Relaxed crystal structures

Sc5Te2 (C2/c), relaxed in r2SCAN:
{"group": "C2/c", "cell": {"a": 15.671, "b": 6.594, "c": 6.834, "beta": 95.22}, "sites": [["Sc", "4e", 0, 0.1516, 0.25], ["Sc", "8f", 0.0992, 0.4388, 0.9366], ["Sc", "8f", 0.2244, 0.1428, 0.2825], ["Te", "8f", 0.1096, 0.1629, 0.6075]]}

Sc5Te2 (P-1), no spin, relaxed in r2SCAN:
{"group": "P-1", "cell": {"a": 7.931, "b": 6.21, "c": 7.31, "alpha": 90.31, "beta": 94.99, "gamma": 107.09}, "sites": [["Sc", "2i", -0.0219, 0.1489, 0.2591], ["Sc", "2i", 0.2097, 0.5033, 0.972], ["Sc", "2i", 0.8095, 0.3202, 0.608], ["Sc", "2i", 0.4581, 0.3494, 0.3245], ["Sc", "2i", 0.5525, 0.8852, 0.2253], ["Te", "2i", 0.1849, 0.2953, 0.6021], ["Te", "2i", 0.7658, 0.0168, 0.915]]}

Y5S2 (C2/c), relaxed in r2SCAN:
{"group": "C2/c", "cell": {"a": 16.829, "b": 6.517, "c": 6.801, "beta": 100}, "sites": [["Y", "4e", 0, 0.0775, 0.25], ["Y", "8f", 0.0991, 0.4376, 0.9059], ["Y", "8f", 0.2199, 0.121, 0.2837], ["S", "8f", 0.125, 0.18, 0.5852]]}

Y5Te2 (C2/c), relaxed in r2SCAN:
{"group": "C2/c", "cell": {"a": 16.999, "b": 7.037, "c": 7.331, "beta": 95.83}, "sites": [["Y", "4e", 0, 0.1363, 0.25], ["Y", "8f", 0.0989, 0.434, 0.9345], ["Y", "8f", 0.2237, 0.1344, 0.2862], ["Te", "8f", 0.1102, 0.1668, 0.6039]]}

Y5Se2 (C2/c), relaxed in r2SCAN:
{"group": "C2/c", "cell": {"a": 16.972, "b": 6.722, "c": 6.95, "beta": 98.09}, "sites": [["Y", "4e", 0, 0.0941, 0.25], ["Y", "8f", 0.0988, 0.4382, 0.9191], ["Y", "8f", 0.2215, 0.1271, 0.2829], ["Se", "8f", 0.1193, 0.1741, 0.5939]]}

Y5Se2 (C2/c), relaxed in LDA:
{"group": "C2/c", "cell": {"a": 16.038, "b": 6.561, "c": 6.868, "beta": 97.15}, "sites": [["Y", "4e", 0, 0.1053, 0.25], ["Y", "8f", 0.0979, 0.4284, 0.926], ["Y", "8f", 0.2211, 0.1249, 0.2832], ["Se", "8f", 0.1151, 0.1794, 0.593]]}

Sc5S2 (C2/c), relaxed in LDA:
{"group": "C2/c", "cell": {"a": 14.374, "b": 5.893, "c": 6.232, "beta": 97.49}, "sites": [["Sc", "4e", 0, 0.0959, 0.25], ["Sc", "8f", 0.0973, 0.4298, 0.9224], ["Sc", "8f", 0.221, 0.118, 0.2907], ["S", "8f", 0.1153, 0.1818, 0.5917]]}

Lu5S2 (C2/c), relaxed in r2SCAN:
{"group": "C2/c", "cell": {"a": 15.853, "b": 6.369, "c": 6.565, "beta": 98.05}, "sites": [["Lu", "4e", 0, 0.1028, 0.25], ["Lu", "8f", 0.0994, 0.4416, 0.921], ["Lu", "8f", 0.2189, 0.122, 0.286], ["S", "8f", 0.1141, 0.1741, 0.5982]]}
